Relaxed structures from a DFT study of interstitial H in amorphous In-Ga-Zn oxide (In:Ga:Zn = 3:1:2)

They can include metastable forms and reference structures, such as a clean host or a free molecule. Learned potentials proposed many of the starting structures, and made any amorphous part.

A periodic cell (Ga12HIn36O96Zn24, charge -1), relaxed in r2SCAN:
169
Lattice="13.0442 0 0 0 13.0442 0 0 0 13.0442" pbc="T T T"
In 5.151 10.074 0.055
O 11.807 10.04 0.187
O 8.986 9.687 0.296
O 5.886 1.593 0.387
O 8.93 1.651 0.371
In 2.308 11.31 0.464
Ga 12.171 1.448 0.612
O 0.869 1.879 0.631
O 3.508 13.031 0.569
O 1.332 7.932 0.701
O 9.58 4.299 0.782
O 6.471 4.57 0.866
In 7.483 0.247 1.005
O 8.365 6.899 1.07
In 10.315 11.36 1.055
O 11.824 12.802 1.191
O 3.645 5.602 1.309
Ga 8.035 8.641 1.46
O 6.191 8.906 1.492
In 10.297 6.14 1.563
Ga 9.564 2.728 1.736
Zn 5.348 6.902 1.661
In 12.957 9.079 1.74
O 4.011 10.715 1.799
O 3.276 2.593 1.959
In 4.633 1.063 2.115
O 11.365 2.422 2.053
O 8.686 12.015 2.143
O 1.133 10.883 2.194
In 2.251 6.87 2.266
O 11.244 7.955 2.461
In 1.635 1.56 2.618
Zn 3.904 4.213 2.695
In 7.222 4.553 2.797
O 11.9 5.323 2.776
O 6.452 0.425 2.919
O 3.989 7.755 3.039
O 11.274 10.816 3.035
In 12.881 12.472 3.045
O 8.383 2.791 3.074
O 8.485 8.976 3.203
In 5.005 9.555 3.232
Zn 2.894 11.588 3.321
Ga 12.016 3.6 3.354
O 6.214 6.354 3.359
O 0.892 8.064 3.427
O 5.543 3.48 3.561
O 9.013 5.607 3.62
H 10.852 11.405 3.688
O 3.333 0.381 3.769
O 0.701 3.116 3.754
O 2.702 5.36 3.928
Zn 10.306 9.218 3.95
In 7.869 11.542 3.967
In 12.326 6.885 4.124
In 7.845 7.263 4.227
In 7.165 1.779 4.472
O 3.426 10.218 4.542
O 6.168 10.602 4.517
Zn 1.819 9.158 4.819
O 11.691 12.977 4.756
O 11.183 3.323 4.99
In 4.028 6.833 5.017
Ga 1.568 4.17 5.06
Zn 9.477 4.398 5.155
O 9.39 10.609 5.211
O 8.2 0.098 5.308
O 11.424 8.366 5.31
Zn 4.878 3.801 5.367
O 0.292 5.615 5.547
O 3.034 3.147 5.631
O 7.836 3.519 5.631
O 0.873 10.625 5.702
In 3.635 1.075 5.821
In 12.39 1.583 5.854
O 5.598 1.942 5.938
O 5.278 8.275 5.923
O 2.455 7.788 5.974
O 8.019 7.814 6.121
In 4.681 10.28 6.29
In 10.356 12.251 6.294
O 1.309 0.639 6.376
O 4.97 5.478 6.393
O 0.509 3.246 6.568
Zn 12.525 9.64 6.615
Zn 12.005 4.456 6.697
O 10.357 5.603 6.651
O 3.563 12.114 6.679
Ga 1.667 11.879 6.754
Zn 1.102 6.852 6.933
In 8.233 9.726 6.948
Zn 10.799 7.488 7.005
Zn 7.455 12.611 7.056
O 10.924 1.004 7.258
O 6.393 11.035 7.283
In 6.919 3.068 7.415
In 6.334 7.156 7.395
O 12.704 7.985 7.648
O 11.848 11.202 7.618
O 9.089 11.508 7.843
O 7.672 1.202 7.975
In 1.726 2.303 7.987
O 3.661 1.484 8.07
O 9.776 8.695 8.085
Zn 4.05 5.271 8.183
Zn 9.862 2.175 8.299
O 7.945 6.14 8.339
Ga 9.697 5.115 8.373
O 2.272 6.367 8.402
O 3.993 9.774 8.438
O 11.267 3.809 8.468
O 1.596 11.835 8.647
O 8.606 3.632 8.666
O 7.13 8.769 8.666
Zn 3.538 12.757 8.688
O 5.683 3.998 8.818
Zn 3.273 7.997 8.783
Zn 12.741 12.641 8.819
O 2.794 3.883 8.985
O 0.196 1.436 9.119
O 4.962 6.912 9.102
In 10.491 10.411 9.132
In 5.84 10.409 9.322
Ga 8.598 7.694 9.474
Zn 0.036 8.119 9.545
O 10.147 6.455 9.645
Zn 7.18 4.954 9.814
In 7.536 0.71 9.938
In 4.329 2.742 9.905
O 7.32 11.752 10.039
O 1.835 8.698 10.135
In 12.253 2.897 10.207
In 1.656 5.288 10.165
O 4.312 11.874 10.225
In 2.536 10.645 10.251
O 11.457 12.079 10.296
O 9.431 1.467 10.361
O 12.933 6.36 10.368
O 11.885 9.368 10.482
O 9.154 9.304 10.599
O 5.909 1.562 10.756
Zn 5.814 7.544 10.796
O 7.593 6.704 10.881
O 3.165 1.414 11.034
Ga 11.294 5.929 11.014
O 0.907 3.602 11.134
O 10.954 4.163 11.222
Ga 10.457 0.213 11.299
O 6.105 9.463 11.302
O 7.491 3.908 11.509
O 2.809 6.311 11.543
Zn 12.598 10.875 11.526
In 7.907 10.684 11.705
O 1.265 11.576 11.719
O 4.588 3.922 11.806
In 4.705 0.238 11.905
O 11.51 1.592 11.945
In 9.358 3.147 11.928
Zn 2.182 8.087 12.012
Zn 1.843 2.185 12.087
In 10.543 8.739 12.077
O 3.27 9.813 12.254
O 9.4 12.152 12.301
Ga 4.097 5.528 12.542
Ga 6.123 3.251 12.625
O 10.932 6.817 12.602
Zn 7.384 5.939 12.699
O 5.422 6.835 12.667
O 6.363 11.863 12.851

A periodic cell (Ga12HIn36O96Zn24, charge -1), relaxed in HSE06:
169
Lattice="13.0442 0 0 0 13.0442 0 0 0 13.0442" pbc="T T T"
In 5.174 10.104 0.06
O 11.791 10.038 0.201
O 8.983 9.692 0.293
O 5.871 1.599 0.354
O 8.907 1.657 0.385
In 2.321 11.297 0.469
Ga 12.148 1.453 0.617
O 0.844 1.88 0.631
O 3.524 13.006 0.555
O 1.352 7.935 0.714
O 9.6 4.3 0.773
O 6.507 4.572 0.861
In 7.458 0.258 1.014
O 8.402 6.919 1.057
In 10.297 11.367 1.062
O 11.796 12.81 1.2
O 3.653 5.621 1.309
In 10.316 6.142 1.544
Ga 8.043 8.647 1.465
O 6.201 8.924 1.49
Ga 9.542 2.741 1.739
Zn 5.357 6.915 1.662
In 12.968 9.073 1.728
O 4.021 10.716 1.805
O 3.257 2.591 1.954
In 4.606 1.07 2.084
O 11.342 2.43 2.053
O 8.651 12.004 2.138
O 1.125 10.882 2.175
In 2.273 6.885 2.276
O 11.276 7.947 2.451
In 1.616 1.571 2.613
Zn 3.88 4.217 2.691
In 7.206 4.565 2.806
O 11.876 5.325 2.79
O 6.417 0.477 2.887
O 11.262 10.83 3.032
In 12.882 12.479 3.023
O 8.36 2.807 3.072
O 4.001 7.757 3.067
O 8.518 8.959 3.203
In 5.007 9.556 3.227
O 6.255 6.388 3.334
Zn 2.923 11.606 3.326
Ga 12.006 3.599 3.351
O 0.899 8.063 3.416
O 5.527 3.527 3.564
O 8.998 5.594 3.633
O 0.699 3.141 3.724
H 10.866 11.421 3.693
O 3.333 0.401 3.767
O 2.694 5.375 3.925
Zn 10.34 9.221 3.946
In 7.894 11.516 3.977
In 12.348 6.883 4.116
In 7.876 7.26 4.227
In 7.139 1.779 4.46
O 3.445 10.229 4.545
O 6.188 10.579 4.497
Zn 1.833 9.17 4.809
O 11.712 12.949 4.762
O 11.181 3.305 4.984
Ga 1.556 4.171 5.046
In 4.008 6.849 5.043
Zn 9.462 4.37 5.151
O 9.405 10.614 5.223
O 8.15 0.093 5.275
O 11.439 8.342 5.307
Zn 4.859 3.81 5.371
O 0.288 5.603 5.548
O 3.014 3.149 5.617
O 7.825 3.484 5.638
O 0.892 10.614 5.731
In 3.62 1.087 5.818
In 12.384 1.559 5.856
O 5.576 1.951 5.928
O 2.422 7.781 5.958
O 5.233 8.281 5.978
O 7.971 7.841 6.11
In 4.703 10.294 6.289
In 10.402 12.212 6.313
O 1.305 0.628 6.383
O 4.953 5.493 6.389
O 0.495 3.218 6.554
Zn 12.55 9.627 6.634
Zn 11.987 4.426 6.682
O 10.351 5.591 6.656
O 3.574 12.122 6.671
Ga 1.683 11.879 6.761
Zn 1.099 6.843 6.944
Zn 10.818 7.475 7.013
In 8.243 9.718 6.965
Zn 7.486 12.602 7.04
O 10.904 0.993 7.229
O 6.411 11.025 7.282
In 6.909 3.041 7.412
In 6.328 7.173 7.409
O 11.858 11.184 7.639
O 12.708 7.978 7.666
O 9.111 11.487 7.841
O 7.663 1.189 7.979
In 1.71 2.308 7.986
O 3.629 1.489 8.067
O 9.781 8.685 8.087
Zn 4.053 5.278 8.189
Zn 9.849 2.163 8.292
O 7.937 6.147 8.334
Ga 9.686 5.105 8.365
O 2.277 6.374 8.415
O 11.25 3.784 8.466
O 4.012 9.791 8.458
O 8.591 3.632 8.644
O 7.139 8.77 8.679
O 1.612 11.827 8.653
Zn 3.54 12.757 8.681
O 5.675 3.98 8.803
Zn 3.288 8.005 8.802
Zn 12.772 12.629 8.858
O 2.78 3.885 8.987
O 0.185 1.448 9.118
O 4.971 6.918 9.11
In 10.502 10.391 9.139
In 5.854 10.413 9.324
Ga 8.601 7.681 9.471
O 10.141 6.436 9.638
Zn 0.048 8.117 9.567
Zn 7.184 4.934 9.804
In 7.526 0.704 9.935
In 4.317 2.749 9.901
O 7.324 11.751 10.04
O 1.851 8.711 10.15
In 12.242 2.904 10.202
In 1.659 5.296 10.169
O 4.305 11.886 10.232
In 2.554 10.647 10.265
O 11.463 12.073 10.305
O 9.415 1.45 10.363
O 12.928 6.346 10.36
O 11.882 9.363 10.495
O 9.163 9.301 10.604
O 5.88 1.532 10.702
Zn 5.841 7.557 10.804
O 7.599 6.685 10.877
Ga 11.29 5.922 11.006
O 3.161 1.451 11.054
O 0.885 3.619 11.117
O 10.936 4.158 11.209
Ga 10.454 0.208 11.293
O 6.117 9.481 11.308
O 7.499 3.864 11.493
Zn 12.589 10.871 11.548
O 2.805 6.302 11.554
In 7.919 10.69 11.7
O 1.275 11.535 11.732
O 4.607 3.94 11.801
In 4.69 0.258 11.89
O 11.491 1.593 11.948
In 9.36 3.134 11.936
Zn 2.209 8.09 12.024
Zn 1.817 2.217 12.089
In 10.539 8.744 12.085
O 3.301 9.819 12.271
O 9.415 12.141 12.297
Ga 4.106 5.536 12.543
Ga 6.131 3.265 12.627
O 10.94 6.825 12.587
Zn 7.397 5.953 12.706
O 5.431 6.836 12.668
O 6.378 11.873 12.847

A periodic cell (Ga12In36O96Zn24), relaxed in r2SCAN:
168
Lattice="13.0442 0 0 0 13.0442 0 0 0 13.0442" pbc="T T T"
O 11.772 9.978 0.091
In 5.116 10.117 0.107
O 8.963 9.643 0.305
O 9.005 1.595 0.423
O 6.014 1.679 0.444
In 2.337 11.589 0.561
O 3.636 0.157 0.72
Ga 12.166 1.312 0.726
O 0.878 1.719 0.729
O 1.257 8.027 0.726
O 9.544 4.239 0.852
O 6.438 4.625 0.884
In 7.53 0.223 1.077
O 8.323 6.887 1.14
In 10.341 11.253 1.111
O 3.614 5.739 1.318
O 11.809 12.723 1.437
Ga 8.017 8.642 1.505
O 6.163 8.948 1.549
In 10.254 6.032 1.618
Zn 5.356 6.93 1.706
In 12.628 8.829 1.671
Ga 9.593 2.667 1.806
O 3.304 2.768 1.783
O 3.903 10.734 1.857
O 11.39 2.367 2.114
O 8.728 11.957 2.198
In 4.863 1.486 2.253
In 2.212 6.978 2.291
In 1.863 1.526 2.541
O 11.088 7.721 2.548
O 1.454 12.31 2.513
Zn 3.831 4.345 2.688
In 7.224 4.54 2.793
O 11.995 5.226 2.812
O 11.565 10.359 2.827
O 6.539 0.482 2.994
O 8.387 2.787 3.118
O 3.965 7.784 3.109
O 8.484 9.015 3.245
In 4.97 9.581 3.282
In 12.591 12.068 3.324
Ga 12.094 3.515 3.403
O 6.221 6.336 3.391
O 0.797 8.135 3.402
O 5.473 3.454 3.48
Zn 3.196 11.86 3.452
O 9.021 5.568 3.651
O 3.464 0.696 3.827
O 0.741 2.846 3.854
O 2.629 5.377 3.933
Zn 10.347 9.292 4.004
In 7.921 11.465 4.017
In 12.319 6.823 4.172
In 7.883 7.251 4.226
O 6.126 10.68 4.531
In 7.311 1.732 4.59
O 3.397 10.326 4.575
O 11.703 0.014 4.831
Zn 1.781 9.248 4.779
O 11.236 3.316 5.045
Ga 1.577 4.129 5.096
In 3.976 6.862 5.07
Zn 9.53 4.397 5.195
Zn 4.93 3.837 5.341
O 11.442 8.344 5.334
O 9.433 10.579 5.275
O 8.288 0.033 5.386
O 0.311 5.589 5.581
O 0.79 10.751 5.605
O 3.084 3.225 5.698
O 7.891 3.516 5.681
In 3.677 1.175 5.928
In 12.429 1.635 5.94
O 2.368 7.851 5.917
O 5.654 2.005 5.957
O 5.217 8.311 5.97
O 7.967 7.824 6.124
In 4.665 10.315 6.338
In 10.34 12.269 6.325
O 1.321 0.685 6.406
O 4.967 5.504 6.399
O 0.553 3.283 6.649
Zn 12.528 9.653 6.599
O 10.387 5.598 6.709
O 3.552 12.169 6.691
Zn 12.042 4.478 6.795
Ga 1.65 11.921 6.755
Zn 1.113 6.87 6.956
Zn 10.828 7.494 7.036
In 8.23 9.714 6.988
Zn 7.471 12.601 7.144
O 10.96 0.999 7.325
O 6.39 11.044 7.318
In 6.316 7.177 7.412
In 6.944 3.099 7.465
O 11.849 11.207 7.61
O 12.726 8.017 7.663
O 9.088 11.499 7.884
O 7.652 1.212 8.018
O 3.671 1.511 8.145
In 1.733 2.331 8.086
O 9.77 8.671 8.109
Zn 4.052 5.3 8.212
Zn 9.934 2.205 8.371
Ga 9.706 5.125 8.427
O 7.946 6.147 8.36
O 2.283 6.42 8.435
O 3.988 9.828 8.478
O 11.304 3.819 8.565
O 8.636 3.63 8.711
O 7.112 8.783 8.691
O 1.584 11.853 8.655
Zn 3.542 12.755 8.709
Zn 12.714 12.665 8.826
O 5.688 4.029 8.851
Zn 3.275 8.052 8.865
O 2.797 3.924 9.047
O 4.956 6.941 9.13
In 10.498 10.41 9.134
O 0.207 1.448 9.189
In 5.835 10.449 9.365
Ga 8.583 7.703 9.485
Zn 0.056 8.124 9.561
O 10.135 6.443 9.723
Zn 7.177 4.994 9.851
In 7.549 0.76 9.99
In 4.338 2.783 9.967
O 7.306 11.802 10.093
In 1.671 5.324 10.224
O 1.825 8.782 10.187
In 12.299 2.882 10.333
In 2.517 10.735 10.35
O 4.303 11.937 10.287
O 11.459 12.072 10.3
O 9.465 1.472 10.432
O 12.93 6.36 10.385
O 11.87 9.355 10.457
O 9.117 9.335 10.588
O 5.945 1.642 10.837
Zn 5.809 7.598 10.816
O 7.58 6.749 10.903
O 3.199 1.472 11.142
Ga 11.308 5.906 11.069
O 0.949 3.632 11.248
Ga 10.475 0.183 11.349
O 10.997 4.137 11.343
O 6.076 9.513 11.344
O 7.535 3.967 11.542
Zn 12.608 10.841 11.511
O 2.798 6.407 11.579
In 7.9 10.706 11.745
O 4.61 4.012 11.817
O 1.216 11.659 11.842
In 4.758 0.312 12.006
O 11.582 1.497 12.038
In 9.361 3.131 11.991
In 10.482 8.693 12.016
Zn 2.163 8.186 12.064
Zn 1.889 2.243 12.224
O 3.218 9.939 12.339
O 9.444 12.11 12.361
Ga 6.146 3.313 12.618
Ga 4.097 5.611 12.559
Zn 7.361 6 12.722
O 10.941 6.812 12.656
O 5.425 6.908 12.694
O 6.37 11.889 12.916
